Crystal record: ZrTi2PtO (I4/mcm)

ZrTi2PtO was derived from ZrTi2PdO (I4/mcm; itself a constructed crystal) by replacing Pd by Pt.

Method
The geometry is from r2SCAN (our DFT code, 500 eV cutoff) under symmetry constraints. Values from PBEsol (our DFT code) follow a separate relaxation.

Computing times, on virtual CPUs of a shared AMD EPYC server
Method | k-points | One run
r2SCAN (our DFT code) | 8×8×8 | 65 s on 1 CPU
PBEsol (our DFT code) | 8×8×8 | 45 s on 1 CPU
OFR2 (VASP) | 8×8×8 | not given
LAK (VASP) | 8×8×8 | not given
HSE06 (our DFT code) | 8×8×8 | 45 s on 12 CPUs
HISS (our DFT code) | 8×8×8 | 45 s on 12 CPUs
PBEsol+DMFT (w2dynamics) | 8×8×8 | not given
One run is the wall time to compute the 10-atom cell from scratch, at fixed geometry with those k-points, plus any analysis of its bands, orbitals and charges, which differs between methods. DMFT's k-points and times are for primitive cells, which can have fewer atoms, and one run covers its bands and all the iterations of its loop.

The resistivity is only the part that phonons cause in a perfect, ordered crystal, by the Boltzmann equation with harmonic phonons and no thermal expansion. In tests, half of 74 compounds measured 1.1 to 2 times r2SCAN's value, or 1.2 to 2.1 times PBEsol's, in part from their defects. A quarter measured more, carbides often several times as much, and a few about a third less than was computed. Oxides are less sure: in IrO₂, both functionals give only about a quarter of a clean crystal's value. Spin-orbit coupling is left out, and can matter with Pt: in tests with Ta, W, Re, Ir and Pt, leaving it out put the resistivity 4 to 36% low. With a mean free path under about 3 nm a real metal's resistivity begins to saturate. That is left out, and may be why PBEsol puts titanium's and vanadium's about 25% high. Vanadium's is 60% high in r2SCAN, which makes its coupling too strong. The mean over directions is the inverse of the mean conductivity, and is near a polycrystal's value.

Properties
Property | Method and value
Formation energy (eV/atom) | r2SCAN gives −1.669, PBEsol gives −1.612
Volume per atom (Å³) | r2SCAN gives 14.67, PBEsol gives 14.33
Resistivity from phonons at 300 K (mean over directions), in μΩ cm | r2SCAN gives 56.3, PBEsol gives 62.5
Bulk modulus (GPa) | PBEsol gives 198

It has no band gap in r2SCAN, and the states at the Fermi level are mainly Ti d and Zr d. It has none in HSE06 or HISS either. Dynamical mean-field theory (PBEsol+DMFT in w2dynamics; U = 4.6 eV and J = 0.57 eV on Ti d; a static U of 8 eV on O p) describes the paramagnet at 600 K. Such results depend on U and J, and some true Mott insulators stay metals. The paramagnet is a Fermi liquid. It has a mass enhancement of 1.2 and no large unscreened d moment.

Stability
At 0 K, r2SCAN finds no imaginary vibration in a supercell of 80 atoms, though the machine-learned potential SevenNet-l3i5 finds it unstable, with imaginary vibration at the zone centre (down to 31i cm⁻¹).

Structure
The crystal is tetragonal (I4/mcm). Its primitive cell in POSCAR format:
ZrTi2PtO
1.0
-2.8184 2.8184 4.6161
2.8184 -2.8184 4.6161
2.8184 2.8184 -4.6161
O Ti Zr Pt
2 4 2 2
Direct
0 0 0
0.5 0.5 0
0.684 0.184 0.868
0.316 0.816 0.132
0.184 0.316 0.5
0.816 0.684 0.5
0.25 0.25 0
0.75 0.75 0
0.75 0.25 0.5
0.25 0.75 0.5